Relaxed structures from a DFT study of these cases:
- tricarbonyl(trimethylenemethane)ruthenium adsorbed on a full inhibitor layer of butanethiol (bound by BuSH → C4H9S* + ½ H2; 5.7 per nm²) on bare Ru(0001)
- the reaction Ru(tmm)(CO)3 → Ru(tmm)(CO)2* + CO* (Ru(tmm)(CO)3 = tricarbonyl(trimethylenemethane)ruthenium) at a full inhibitor layer of butanethiol (bound by BuSH → C4H9S* + ½ H2; 5.7 per nm²) on bare Ru(0001)
- the reaction Ru(tmm)(CO)3 → C7H5O3Ru* + H* (by C-H scission; Ru(tmm)(CO)3 = tricarbonyl(trimethylenemethane)ruthenium) at a full inhibitor layer of butanethiol (bound by BuSH → C4H9S* + ½ H2; 5.7 per nm²) on bare Ru(0001)
- the reaction [C4H9S]* + Ru(tmm)(CO)3 → [C4H9S]Ru(tmm)(CO)2* + CO (Ru(tmm)(CO)3 = tricarbonyl(trimethylenemethane)ruthenium) at a full inhibitor layer of butanethiol (bound by BuSH → C4H9S* + ½ H2; 5.7 per nm²) on bare Ru(0001)
- tricarbonyl(trimethylenemethane)ruthenium adsorbed on a full inhibitor layer of butanethiol (bound by BuSH → C4H9S* + ½ H2; 5.7 per nm²), less one molecule per cell, on bare Ru(0001)
- the reaction Ru(tmm)(CO)3 → C7H5O3Ru* + H* (by C-H scission; Ru(tmm)(CO)3 = tricarbonyl(trimethylenemethane)ruthenium) at a full inhibitor layer of butanethiol (bound by BuSH → C4H9S* + ½ H2; 5.7 per nm²), less one molecule per cell, on bare Ru(0001)
- the reaction [C4H9S]* + Ru(tmm)(CO)3 → [C4H9S]Ru(tmm)(CO)2* + CO (Ru(tmm)(CO)3 = tricarbonyl(trimethylenemethane)ruthenium) at a full inhibitor layer of butanethiol (bound by BuSH → C4H9S* + ½ H2; 5.7 per nm²), less one molecule per cell, on bare Ru(0001)

They can include metastable forms and reference structures, such as a clean host or a free molecule. Learned potentials proposed many of the starting structures, and made any amorphous part.

A slab (C39H78O3Ru101S8), relaxed in r2SCAN+rVV10 with the first 50 atoms held:
229
Lattice="13.485 0 0 -6.7425 11.6784 0 0 0 32.5" pbc="T T F"
Ru 0 1.557 6
Ru 2.697 1.557 6
Ru 5.394 1.557 6
Ru 8.091 1.557 6
Ru 10.788 1.557 6
Ru -1.349 3.893 6
Ru 1.348 3.893 6
Ru 4.045 3.893 6
Ru 6.742 3.893 6
Ru 9.439 3.893 6
Ru -2.697 6.229 6
Ru 0 6.229 6
Ru 2.697 6.229 6
Ru 5.394 6.229 6
Ru 8.091 6.229 6
Ru -4.046 8.564 6
Ru -1.349 8.564 6
Ru 1.348 8.564 6
Ru 4.045 8.564 6
Ru 6.742 8.564 6
Ru -5.394 10.9 6
Ru -2.697 10.9 6
Ru 0 10.9 6
Ru 2.697 10.9 6
Ru 5.394 10.9 6
Ru 1.348 0.779 8.126
Ru 4.045 0.779 8.126
Ru 6.742 0.779 8.126
Ru 9.439 0.779 8.126
Ru 12.136 0.779 8.126
Ru 0 3.114 8.126
Ru 2.697 3.114 8.126
Ru 5.394 3.114 8.126
Ru 8.091 3.114 8.126
Ru 10.788 3.114 8.126
Ru -1.349 5.45 8.126
Ru 1.348 5.45 8.126
Ru 4.045 5.45 8.126
Ru 6.742 5.45 8.126
Ru 9.439 5.45 8.126
Ru -2.697 7.786 8.126
Ru 0 7.786 8.126
Ru 2.697 7.786 8.126
Ru 5.394 7.786 8.126
Ru 8.091 7.786 8.126
Ru -4.046 10.121 8.126
Ru -1.349 10.121 8.126
Ru 1.348 10.121 8.126
Ru 4.045 10.121 8.126
Ru 6.742 10.121 8.126
Ru 5.389 1.554 10.238
Ru 10.792 1.557 10.232
Ru -1.358 3.888 10.247
Ru 6.734 3.904 10.246
Ru -2.701 6.237 10.235
Ru -0.005 6.221 10.237
Ru 5.395 6.236 10.236
Ru -4.044 8.569 10.237
Ru 4.051 8.563 10.234
Ru -5.389 10.909 10.249
Ru -2.701 10.905 10.237
Ru 0.005 10.903 10.247
Ru 2.708 10.905 10.246
Ru 0.009 1.544 10.251
Ru 2.686 1.562 10.259
Ru 8.097 1.553 10.254
Ru 1.36 3.885 10.255
Ru 4.043 3.891 10.257
Ru 9.453 3.893 10.258
Ru 2.694 6.229 10.265
Ru 8.088 6.232 10.252
Ru -1.354 8.556 10.253
Ru 1.356 8.554 10.251
Ru 6.745 8.564 10.257
Ru 5.398 10.9 10.259
Ru 1.349 0.773 12.303
Ru 4.029 0.766 12.319
Ru 6.781 0.768 12.317
Ru 9.431 0.756 12.319
Ru 0.015 3.114 12.316
Ru 5.4 3.091 12.31
Ru 8.069 3.131 12.297
Ru 10.792 3.114 12.325
Ru -1.356 5.442 12.301
Ru 4.048 5.42 12.321
Ru 6.779 5.442 12.302
Ru 1.331 5.466 12.311
Ru 9.427 5.45 12.316
Ru -2.692 7.769 12.326
Ru 0.007 7.793 12.318
Ru 2.704 7.766 12.329
Ru 5.431 7.765 12.329
Ru 8.073 7.803 12.333
Ru -4.041 10.137 12.309
Ru -1.341 10.114 12.307
Ru 1.343 10.123 12.315
Ru 4.057 10.112 12.322
Ru 6.763 10.164 12.287
Ru 12.188 0.746 12.351
Ru 2.703 3.138 12.367
S 5.381 1.503 14.035
S 10.776 1.514 14.002
S 4.077 8.546 14.014
S 0.019 9.315 14.043
S -0.178 4.603 14.072
S 8.134 4.73 14.14
S -4.058 8.629 14.067
S 3.59 4.302 14.325
H -4.321 11.401 14.923
H 7.235 6.672 15.216
H -5.84 10.611 15.221
H 2.394 6.213 15.25
H -1.938 3.926 15.518
H 6.251 5.23 15.539
C 7.272 5.624 15.526
C 2.599 5.199 15.604
C 4.708 1.385 15.747
H 3.711 1.822 15.663
C -0.983 4.416 15.719
H 1.648 4.674 15.686
C -4.125 9.446 15.749
H 5.405 10.395 15.658
C -4.847 10.773 15.656
C 10.582 1.173 15.798
H -1.843 6.372 15.782
C 4.083 8.726 15.849
H 10.372 0.103 15.853
H 4.605 0.312 15.938
H 8.548 1.815 15.873
C 0.168 9.146 15.866
H 1.512 1.797 16.03
H 0.948 8.398 16.036
H -3.078 9.561 16.049
H -0.155 11.245 16.019
H 3.128 9.207 16.086
H -0.786 8.729 16.198
H 0.012 0.948 16.326
H 11.555 1.371 16.251
H 9.701 3.065 16.279
H -0.347 3.744 16.306
H 4.077 7.712 16.253
H 6.171 8.953 16.298
C 5.256 9.554 16.346
H 1.493 10.775 16.331
C 9.48 2.001 16.419
C -1.155 5.765 16.386
H -0.194 6.292 16.387
H -4.615 8.737 16.425
C 0.452 10.487 16.519
H 5.616 3.146 16.551
H 9.038 5.74 16.735
C 0.996 1.156 16.753
H 6.544 1.681 16.84
C 5.527 2.085 16.81
C 7.989 5.439 16.848
C 3.316 5.169 16.94
H 4.294 5.661 16.864
C -4.984 11.532 16.97
H 7.99 4.379 17.126
H 3.522 4.129 17.212
H 2.75 0.072 17.38
H 0.864 1.715 17.683
H 7.38 7.319 17.688
H -5.493 10.912 17.718
H -2.616 5.098 17.818
C -1.662 5.636 17.817
H 2.345 6.882 17.803
C 5.023 10.079 17.764
H 4.125 10.707 17.757
C 9.303 1.702 17.908
H -2.559 7.605 17.946
H 9.022 0.651 18.034
C 2.491 5.822 18.045
H 6.27 6.008 18.011
C 7.336 6.257 17.957
C 0.153 10.483 18.018
H 5.849 10.743 18.039
H 3.827 2.288 18.113
H 1.49 5.375 18.055
C 4.861 1.931 18.176
H -0.877 10.138 18.169
H 8.455 2.289 18.276
H 4.787 0.864 18.417
H -0.964 5.02 18.397
H 0.188 11.513 18.389
H 11.378 1.375 18.497
C -1.835 6.989 18.489
H -0.891 7.538 18.514
H 1.107 8.586 18.497
H 10.84 3.046 18.642
H 4.046 8.313 18.568
C 10.528 2.007 18.763
C 4.864 8.992 18.818
C 1.107 9.624 18.836
H 2.133 9.993 18.751
H 5.773 8.393 18.908
H -3.239 10.323 18.852
H 5.689 3.729 19.053
C 5.59 2.666 19.29
C 7.984 6.038 19.317
H 9.041 6.315 19.295
H 6.595 2.264 19.438
C 3.128 5.677 19.421
H 4.142 6.083 19.432
H -2.185 6.893 19.519
H -4.234 8.91 19.472
H 7.926 4.987 19.612
H 3.189 4.624 19.707
C -3.546 9.717 19.695
H 10.318 1.841 19.822
H 4.65 9.418 19.798
H 0.837 9.625 19.894
O 2.103 1.903 20.118
H 7.494 6.629 20.095
H 5.056 2.587 20.24
H 2.553 6.201 20.188
H -1.546 11.38 20.316
C 2.307 0.903 20.638
C -2.66 9.581 20.808
C -1.897 10.749 21.124
Ru -4.103 10.909 21.506
C -5.932 10.368 21.618
O 6.47 10.006 21.693
H -3.893 8.071 21.757
C -3.211 8.893 21.934
H -1.297 10.751 22.026
H -2.641 8.853 22.854
C -3.979 11.618 23.279
O 2.875 0.342 24.344

A slab (C39H78O3Ru101S8), relaxed in r2SCAN+rVV10 with the first 50 atoms held:
229
Lattice="13.485 0 0 -6.7425 11.6784 0 0 0 32.5" pbc="T T F"
Ru 0 1.557 6
Ru 2.697 1.557 6
Ru 5.394 1.557 6
Ru 8.091 1.557 6
Ru 10.788 1.557 6
Ru -1.349 3.893 6
Ru 1.348 3.893 6
Ru 4.045 3.893 6
Ru 6.742 3.893 6
Ru 9.439 3.893 6
Ru -2.697 6.229 6
Ru 0 6.229 6
Ru 2.697 6.229 6
Ru 5.394 6.229 6
Ru 8.091 6.229 6
Ru -4.046 8.564 6
Ru -1.349 8.564 6
Ru 1.348 8.564 6
Ru 4.045 8.564 6
Ru 6.742 8.564 6
Ru -5.394 10.9 6
Ru -2.697 10.9 6
Ru 0 10.9 6
Ru 2.697 10.9 6
Ru 5.394 10.9 6
Ru 1.348 0.779 8.126
Ru 4.045 0.779 8.126
Ru 6.742 0.779 8.126
Ru 9.439 0.779 8.126
Ru 12.136 0.779 8.126
Ru 0 3.114 8.126
Ru 2.697 3.114 8.126
Ru 5.394 3.114 8.126
Ru 8.091 3.114 8.126
Ru 10.788 3.114 8.126
Ru -1.349 5.45 8.126
Ru 1.348 5.45 8.126
Ru 4.045 5.45 8.126
Ru 6.742 5.45 8.126
Ru 9.439 5.45 8.126
Ru -2.697 7.786 8.126
Ru 0 7.786 8.126
Ru 2.697 7.786 8.126
Ru 5.394 7.786 8.126
Ru 8.091 7.786 8.126
Ru -4.046 10.121 8.126
Ru -1.349 10.121 8.126
Ru 1.348 10.121 8.126
Ru 4.045 10.121 8.126
Ru 6.742 10.121 8.126
Ru 8.09 1.548 10.229
Ru 2.697 1.561 10.238
Ru 10.802 1.556 10.221
Ru -1.339 3.896 10.225
Ru 9.452 3.898 10.23
Ru -2.684 6.232 10.209
Ru 0.007 6.23 10.233
Ru 5.383 6.215 10.242
Ru 8.084 6.236 10.242
Ru -4.049 8.568 10.197
Ru -1.347 8.569 10.224
Ru 1.355 8.56 10.226
Ru 4.053 8.569 10.24
Ru 0.011 10.899 10.229
Ru 2.708 10.896 10.234
Ru -0.024 1.556 10.254
Ru 5.398 1.557 10.272
Ru 1.371 3.889 10.258
Ru 4.047 3.901 10.269
Ru 6.71 3.901 10.262
Ru 2.717 6.217 10.271
Ru 6.754 8.584 10.256
Ru -5.41 10.892 10.266
Ru -2.711 10.893 10.261
Ru 5.41 10.92 10.254
Ru 1.305 0.777 12.319
Ru 4.042 0.757 12.303
Ru 6.749 0.797 12.323
Ru 9.416 0.783 12.274
Ru 0.01 3.136 12.317
Ru 2.683 3.087 12.322
Ru 8.097 3.144 12.269
Ru 10.799 3.157 12.273
Ru -1.318 5.445 12.274
Ru 6.818 5.445 12.317
Ru 1.297 5.471 12.324
Ru 9.457 5.471 12.277
Ru -2.661 7.756 12.263
Ru 0.008 7.802 12.302
Ru 2.735 7.788 12.312
Ru 5.404 7.755 12.284
Ru 8.113 7.786 12.306
Ru -1.317 10.137 12.297
Ru 1.348 10.109 12.304
Ru 3.995 10.109 12.315
Ru 5.43 3.033 12.394
Ru -4.033 10.123 12.429
Ru 12.17 0.84 12.618
Ru 4.031 5.425 12.598
Ru 6.728 10.025 12.59
C 5.301 10.965 13.843
C -4.339 11.672 13.867
S 10.505 1.779 14.009
S -3.904 8.362 14.028
S 0.009 9.345 14.042
S 8.207 4.713 14.101
S -0.069 4.815 14.136
S 4.09 7.224 14.076
S 3.71 3.797 14.246
O 3.439 0.409 14.42
S 6.589 1.9 14.363
C 6.913 9.522 14.543
O 4.334 10.456 14.469
Ru -6.276 11.563 14.714
H -0.979 6.729 15.247
O 6.697 8.679 15.35
H 7.107 6.266 15.532
H 5.588 0.088 15.605
H 1.774 4.027 15.64
H 6.329 4.667 15.55
C 7.286 5.194 15.629
H -1.907 5.257 15.587
C -0.901 5.685 15.562
H 2.348 9.954 15.595
H 4.628 1.551 15.697
H 8.896 1.974 15.668
H 2.791 5.457 15.748
H -3.613 6.761 15.719
H 4.111 8.828 15.719
C 5.642 1.167 15.755
C 9.954 1.701 15.751
H 1.824 1.989 15.845
H 0.03 2.404 15.839
C 2.799 4.37 15.761
C -3.932 7.803 15.778
C 3.795 7.789 15.815
H 1.292 11.315 15.762
H 2.709 7.758 15.921
C 0.305 9.437 15.863
H 10.012 0.639 15.997
C 0.802 1.659 15.973
H 8.503 7.843 16.064
H 0.454 8.402 16.182
C 1.494 10.319 16.165
H -0.621 9.809 16.304
H 11.899 0.489 16.506
H -3.136 9.679 16.468
H -4.097 11.531 16.505
H 11.781 2.495 16.579
H 10.444 3.62 16.581
H 5.403 6.587 16.589
H -2.036 8.331 16.617
C -5.121 11.185 16.578
C 6.029 11.548 16.591
C 0.575 0.46 16.711
C 10.705 2.571 16.739
C -3.081 8.62 16.728
H 0.831 5.937 16.806
H 3.548 2.716 16.911
H 8.144 3.741 16.95
C 8.037 4.828 16.894
H 9.051 5.242 16.86
C -0.174 5.508 16.878
C 3.447 3.801 17.01
C 4.515 7.096 16.96
H -5.29 10.186 16.959
H 5.877 10.541 16.959
H 7.351 1.326 17.078
C 6.277 1.543 17.081
H 4.466 4.192 17.105
H -0.041 4.44 17.082
H 6.183 2.624 17.237
H 3.869 6.326 17.383
C 1.838 10.405 17.662
H 2.893 10.688 17.748
H -1.017 7.225 17.852
H 5.923 8.445 17.886
C -0.92 6.153 18.04
H 2.064 8.257 18.027
H 4.265 8.965 18.025
C 7.342 5.345 18.147
H -1.941 5.757 18.065
H 7.254 6.435 18.079
C 4.909 8.082 18.074
H 1.274 11.218 18.124
H -0.997 11.403 18.091
C 5.621 0.803 18.241
H 4.54 0.981 18.219
C 10.386 2.146 18.172
H 1.687 3.589 18.219
H 6.317 4.957 18.178
C -3.54 8.407 18.17
H -4.612 8.624 18.237
H 10.571 1.07 18.267
C 2.654 4.099 18.279
H 2.428 5.169 18.334
H 9.317 2.287 18.368
H -3.436 7.348 18.429
H 0.519 8.921 18.549
C 1.587 9.135 18.471
H -1.2 2.715 19.027
H -2.96 10.328 18.974
H -1.711 9.091 19.126
C 11.219 2.887 19.205
H 11.042 3.963 19.16
C -2.79 9.268 19.174
C 8.07 4.967 19.429
H 9.089 5.361 19.43
C -0.248 5.949 19.39
H 0.74 6.416 19.408
C 3.384 3.673 19.544
H 8.136 3.882 19.54
C 4.805 7.479 19.47
H 1.975 9.24 19.486
H 7.263 1.003 19.646
C 6.189 1.206 19.594
H 3.565 2.597 19.551
H 4.353 4.174 19.624
H -0.118 4.889 19.617
H 5.442 6.601 19.579
H 3.778 7.165 19.679
H 6.049 2.275 19.773
H 10.99 2.555 20.219
H -0.839 6.395 20.193
H 5.096 8.201 20.236
H -3.113 9.063 20.196
H 7.562 5.363 20.311
H 5.709 0.665 20.413
H 2.808 3.921 20.438

A slab (C32H72Ru100S8), relaxed in r2SCAN+rVV10 with the first 50 atoms held:
212
Lattice="13.485 0 0 -6.7425 11.6784 0 0 0 27.5" pbc="T T F"
Ru 0 1.557 6
Ru 2.697 1.557 6
Ru 5.394 1.557 6
Ru 8.091 1.557 6
Ru 10.788 1.557 6
Ru -1.349 3.893 6
Ru 1.348 3.893 6
Ru 4.045 3.893 6
Ru 6.742 3.893 6
Ru 9.439 3.893 6
Ru -2.697 6.229 6
Ru 0 6.229 6
Ru 2.697 6.229 6
Ru 5.394 6.229 6
Ru 8.091 6.229 6
Ru -4.046 8.564 6
Ru -1.349 8.564 6
Ru 1.348 8.564 6
Ru 4.045 8.564 6
Ru 6.742 8.564 6
Ru -5.394 10.9 6
Ru -2.697 10.9 6
Ru 0 10.9 6
Ru 2.697 10.9 6
Ru 5.394 10.9 6
Ru 1.348 0.779 8.126
Ru 4.045 0.779 8.126
Ru 6.742 0.779 8.126
Ru 9.439 0.779 8.126
Ru 12.136 0.779 8.126
Ru 0 3.114 8.126
Ru 2.697 3.114 8.126
Ru 5.394 3.114 8.126
Ru 8.091 3.114 8.126
Ru 10.788 3.114 8.126
Ru -1.349 5.45 8.126
Ru 1.348 5.45 8.126
Ru 4.045 5.45 8.126
Ru 6.742 5.45 8.126
Ru 9.439 5.45 8.126
Ru -2.697 7.786 8.126
Ru 0 7.786 8.126
Ru 2.697 7.786 8.126
Ru 5.394 7.786 8.126
Ru 8.091 7.786 8.126
Ru -4.046 10.121 8.126
Ru -1.349 10.121 8.126
Ru 1.348 10.121 8.126
Ru 4.045 10.121 8.126
Ru 6.742 10.121 8.126
Ru 8.098 1.548 10.236
Ru 10.793 1.556 10.23
Ru 1.356 3.884 10.25
Ru 4.043 3.887 10.25
Ru -2.698 6.231 10.246
Ru -0.008 6.216 10.229
Ru 5.402 6.237 10.226
Ru 8.084 6.236 10.248
Ru -4.044 8.571 10.235
Ru -1.345 8.554 10.239
Ru 4.056 8.567 10.234
Ru 6.743 8.564 10.243
Ru 2.7 10.907 10.24
Ru 0.01 1.548 10.258
Ru 2.681 1.55 10.252
Ru 5.391 1.553 10.261
Ru -1.356 3.888 10.255
Ru 6.734 3.892 10.259
Ru 9.449 3.888 10.256
Ru 2.695 6.235 10.261
Ru 1.359 8.56 10.254
Ru -5.387 10.908 10.267
Ru -2.7 10.901 10.276
Ru 0.009 10.909 10.254
Ru 5.399 10.905 10.259
Ru 1.348 0.779 12.313
Ru 4.045 0.769 12.339
Ru 6.756 0.776 12.326
Ru 9.421 0.755 12.311
Ru 0.015 3.147 12.324
Ru 2.684 3.119 12.339
Ru 5.39 3.119 12.321
Ru 8.069 3.139 12.305
Ru 10.785 3.108 12.325
Ru -1.345 5.44 12.325
Ru 4.048 5.437 12.29
Ru 9.452 5.447 12.306
Ru 1.354 5.469 12.294
Ru 6.782 5.456 12.317
Ru -2.683 7.77 12.308
Ru 0.007 7.806 12.292
Ru 2.709 7.77 12.324
Ru 5.436 7.773 12.325
Ru 8.092 7.802 12.319
Ru -1.34 10.106 12.296
Ru 1.343 10.102 12.326
Ru 4.057 10.108 12.308
Ru 6.756 10.158 12.289
Ru 12.183 0.751 12.356
Ru -4.058 10.164 12.35
S 10.745 1.498 14.017
S -4.016 8.486 14.04
S -0.181 4.617 14.149
S 7.972 4.589 14.147
S 4.176 8.613 14.055
S 0.15 9.193 14.145
S 5.418 1.155 14.191
S 3.735 4.144 14.174
H 1.712 7.727 15.206
H 8.672 0.042 15.444
H -2.122 4.006 15.404
H 1.989 5.204 15.469
C 0.759 8.142 15.545
H 5.485 9.956 15.511
H -2.255 11.058 15.513
C -1.058 3.969 15.649
H 6.122 5.141 15.572
H 9.537 6.695 15.557
H 0.041 7.323 15.629
C 5.321 0.064 15.683
H -0.746 2.925 15.724
H 6.537 3.423 15.666
C 6.947 4.437 15.694
C 3.046 5.003 15.665
H 3.576 5.958 15.703
H 6.246 7.556 15.729
C -4.107 7.763 15.731
C 4.808 9.122 15.724
H -0.498 11.162 15.704
C 10.454 1.157 15.815
H 8.376 1.709 15.884
H 11.106 0.313 16.053
C 9.003 0.841 16.119
H 8.35 7.917 16.065
H -2.095 8.21 16.337
H 3.938 9.493 16.275
H 10.808 2.037 16.353
C 5.529 7.993 16.434
H 1.573 9.774 16.645
H 4.816 7.201 16.688
C -3.115 8.333 16.72
H 4.277 1.54 16.849
H -1.049 5.774 16.822
C 0.898 8.934 16.824
H -3.281 9.409 16.83
C 5.15 0.888 16.944
H 2.615 3.295 16.894
H 4.296 3.795 16.924
C 3.269 4.176 16.919
C -0.727 4.729 16.913
H 8.163 5.725 16.906
H 8.6 4.031 17.013
C 7.745 4.716 16.951
H 6.019 1.546 17.067
H 0.358 4.746 17.056
H -0.071 9.363 17.099
H 6.957 9.241 17.459
C 8.825 0.416 17.578
H 7.817 0.011 17.707
H 2.403 7.678 17.691
C 6.238 8.452 17.708
H 2.769 11.264 17.783
H 11.008 4.17 18.035
H -3.097 6.568 17.952
C 1.424 8.081 17.971
H -1.157 3.022 18.148
C -1.388 4.094 18.135
H 6.02 5.267 18.107
H 0.767 7.212 18.096
C -3.267 7.644 18.076
H 6.823 7.612 18.098
H -2.704 11.155 18.115
C 4.998 0.001 18.177
C 6.884 4.598 18.207
C 3.026 4.971 18.198
H 2.015 5.385 18.188
H 3.7 5.836 18.211
H -0.977 10.899 18.161
H 6.469 3.586 18.276
H -4.306 7.75 18.407
H 10.051 1.941 18.544
H 8.332 2.327 18.454
H 4.734 9.83 18.47
C 9.047 1.516 18.604
H -1.294 8.111 18.839
C 5.286 8.944 18.792
H 4.552 8.173 19.044
C -2.338 8.196 19.147
H 2.254 9.65 19.223
C 1.533 8.833 19.29
H -2.54 9.251 19.339
C -0.936 4.727 19.444
H -1.109 5.805 19.437
C 5.084 0.765 19.489
H 2.556 3.289 19.481
H 4.252 3.776 19.524
C 3.229 4.151 19.462
C 7.649 4.938 19.479
H 8.013 5.968 19.453
H 8.909 1.138 19.62
H 6.041 1.288 19.572
H 4.291 1.509 19.565
H 8.52 4.29 19.602
H 0.132 4.565 19.606
H 0.572 9.267 19.579
H 5.823 9.204 19.706
H -2.455 7.657 20.09
H 1.856 8.172 20.098
H 4.997 0.095 20.348
H -1.473 4.31 20.298
H 3.035 4.744 20.358
H 7.022 4.828 20.366

A slab (C39H78O3Ru101S8), relaxed in r2SCAN+rVV10 with the first 50 atoms held:
229
Lattice="13.485 0 0 -6.7425 11.6784 0 0 0 32.5" pbc="T T F"
Ru 0 1.557 6
Ru 2.697 1.557 6
Ru 5.394 1.557 6
Ru 8.091 1.557 6
Ru 10.788 1.557 6
Ru -1.349 3.893 6
Ru 1.348 3.893 6
Ru 4.045 3.893 6
Ru 6.742 3.893 6
Ru 9.439 3.893 6
Ru -2.697 6.229 6
Ru 0 6.229 6
Ru 2.697 6.229 6
Ru 5.394 6.229 6
Ru 8.091 6.229 6
Ru -4.046 8.564 6
Ru -1.349 8.564 6
Ru 1.348 8.564 6
Ru 4.045 8.564 6
Ru 6.742 8.564 6
Ru -5.394 10.9 6
Ru -2.697 10.9 6
Ru 0 10.9 6
Ru 2.697 10.9 6
Ru 5.394 10.9 6
Ru 1.348 0.779 8.126
Ru 4.045 0.779 8.126
Ru 6.742 0.779 8.126
Ru 9.439 0.779 8.126
Ru 12.136 0.779 8.126
Ru 0 3.114 8.126
Ru 2.697 3.114 8.126
Ru 5.394 3.114 8.126
Ru 8.091 3.114 8.126
Ru 10.788 3.114 8.126
Ru -1.349 5.45 8.126
Ru 1.348 5.45 8.126
Ru 4.045 5.45 8.126
Ru 6.742 5.45 8.126
Ru 9.439 5.45 8.126
Ru -2.697 7.786 8.126
Ru 0 7.786 8.126
Ru 2.697 7.786 8.126
Ru 5.394 7.786 8.126
Ru 8.091 7.786 8.126
Ru -4.046 10.121 8.126
Ru -1.349 10.121 8.126
Ru 1.348 10.121 8.126
Ru 4.045 10.121 8.126
Ru 6.742 10.121 8.126
Ru 5.389 1.554 10.242
Ru 8.099 1.55 10.215
Ru 10.792 1.55 10.222
Ru 9.446 3.893 10.24
Ru -2.7 6.234 10.232
Ru -0.002 6.225 10.224
Ru 5.399 6.239 10.232
Ru 8.082 6.239 10.244
Ru -4.041 8.567 10.229
Ru -1.34 8.553 10.234
Ru 1.353 8.559 10.243
Ru 4.054 8.568 10.232
Ru 0.012 10.906 10.235
Ru 2.714 10.899 10.229
Ru -0.005 1.542 10.279
Ru 2.678 1.555 10.278
Ru -1.341 3.876 10.264
Ru 1.345 3.879 10.265
Ru 4.039 3.889 10.259
Ru 6.733 3.898 10.25
Ru 2.695 6.23 10.257
Ru 6.739 8.565 10.256
Ru -5.39 10.909 10.269
Ru -2.699 10.902 10.252
Ru 5.402 10.925 10.293
Ru 4.06 0.76 12.316
Ru 6.77 0.781 12.289
Ru 9.426 0.773 12.271
Ru 5.401 3.098 12.315
Ru 8.084 3.149 12.288
Ru 10.773 3.138 12.312
Ru 2.699 3.16 12.342
Ru 4.05 5.427 12.305
Ru 9.456 5.434 12.293
Ru -1.345 5.461 12.287
Ru 1.351 5.477 12.291
Ru 6.767 5.453 12.318
Ru -2.672 7.76 12.293
Ru 0.012 7.82 12.305
Ru 2.689 7.756 12.314
Ru 5.426 7.757 12.326
Ru 8.098 7.801 12.312
Ru -4.03 10.131 12.312
Ru -1.335 10.114 12.289
Ru 1.346 10.121 12.306
Ru 6.787 10.095 12.317
Ru 1.399 0.759 12.402
Ru -0.007 3.181 12.381
Ru 4.017 10.084 12.364
Ru 12.141 0.786 12.621
H 5.32 10.888 13.357
C 0.11 1.268 13.977
S -3.977 8.461 14.025
S 4.053 8.465 14.031
S 5.46 1.352 14.078
S 10.513 1.622 14.071
S 7.987 4.619 14.112
S 0.098 9.306 14.108
S -0.317 4.8 14.212
S 3.624 4.252 14.27
H 0.116 2.269 14.433
C 0.951 0.347 14.749
H 6.375 10.274 14.884
C -6.173 10.711 15.217
H 8.665 0.803 15.286
H 2.395 1.864 15.332
H -2.397 4.362 15.336
H 1.534 7.915 15.384
H -5.372 10.005 15.372
C 2.088 0.837 15.503
H 1.724 5.12 15.522
H 6.291 7.706 15.502
H 2.907 0.133 15.609
C 9.702 0.942 15.599
H 6.154 4.216 15.578
H 3.131 6.186 15.581
H -1.664 11.272 15.63
C 5.625 0.535 15.732
C 7.232 4.115 15.73
C -1.36 4.272 15.664
C 2.805 5.146 15.666
H -3.771 6.814 15.703
C 0.61 8.43 15.656
H 3.409 11.635 15.745
H 6.685 0.293 15.838
H 7.469 3.055 15.846
H -1.138 3.215 15.839
H -0.155 7.669 15.823
C -4.041 7.872 15.77
C 4.409 8.639 15.843
H 4.684 9.686 15.974
H 8.395 7.947 16.061
C 5.53 7.717 16.293
H 5.164 6.687 16.372
H 3.465 8.465 16.364
H -2.108 8.557 16.416
H 9.567 2.859 16.551
H 7.594 6.006 16.649
H 1.524 10.12 16.619
H 4.114 1.751 16.656
H -1.312 6.15 16.718
C -3.154 8.632 16.734
H -3.414 9.697 16.719
C 9.823 1.829 16.814
C 0.778 9.35 16.849
Ru 0.461 0.442 16.916
C 5.113 1.376 16.882
C 7.755 4.952 16.878
C -1.054 5.099 16.898
H 5.745 2.257 17.018
H 4.315 4.386 16.996
C 3.229 4.53 16.99
H 8.839 4.822 16.962
H 2.792 3.533 17.093
H 0.021 5.07 17.099
H -0.162 9.875 17.051
H 10.86 1.849 17.151
H 6.491 9.215 17.475
C 6.156 8.184 17.608
C 5.524 11.591 17.64
H 7.869 1.558 17.668
H 7.064 7.602 17.782
C 8.908 1.327 17.93
C 0.591 2.068 17.894
H 2.139 8.048 17.88
H 8.97 0.238 17.978
H 10.608 4.771 17.994
H 3.269 6.398 18.012
H -2.302 11.357 17.99
C -1.805 4.595 18.13
H 6.027 4.857 18.15
H -3.173 6.987 18.112
C -3.33 8.07 18.145
C 1.2 8.565 18.087
C 5.06 0.562 18.169
H -1.69 3.512 18.208
C 7.091 4.607 18.211
C 2.831 5.409 18.169
H 1.747 5.556 18.169
C -5.304 11.175 18.199
O 4.607 11.172 18.206
H 0.47 7.768 18.272
H 6.062 0.189 18.414
H 7.139 3.526 18.371
H -4.369 8.217 18.455
O 0.771 2.964 18.598
H 4.319 8.599 18.706
C 5.269 8.079 18.841
H -1.359 8.573 18.892
H 3.485 1.706 19.109
H 5.056 7.037 19.088
O -4.841 10.679 19.133
C -2.404 8.692 19.179
H 2.181 10.142 19.208
C 4.495 1.354 19.337
C 9.254 1.909 19.292
H 9.264 2.999 19.269
H 7.592 6.401 19.342
C 1.366 9.426 19.332
H -2.601 9.756 19.298
C -1.328 5.245 19.42
C 7.715 5.32 19.405
H -1.39 6.332 19.366
C 3.268 4.877 19.526
H 8.787 5.119 19.472
H 10.245 1.576 19.609
H 5.11 2.232 19.552
H 4.35 4.725 19.565
H -0.289 4.979 19.622
H 0.455 9.987 19.552
H 2.792 3.923 19.749
H 5.762 8.529 19.705
H 8.535 1.596 20.053
H 4.439 0.749 20.243
H -2.538 8.224 20.156
H 1.598 8.811 20.204
H -1.927 4.92 20.273
H 7.257 4.99 20.34
H 3.005 5.578 20.322
